Relaxed crystal structures

HgCd4 (I4/mmm), relaxed in r2SCAN:
{"group": "I4/mmm", "cell": {"a": 3.938, "c": 14.502}, "sites": [["Hg", "2a", 0, 0, 0], ["Cd", "4e", 0, 0, 0.2006], ["Cd", "4e", 0, 0, 0.4004]]}
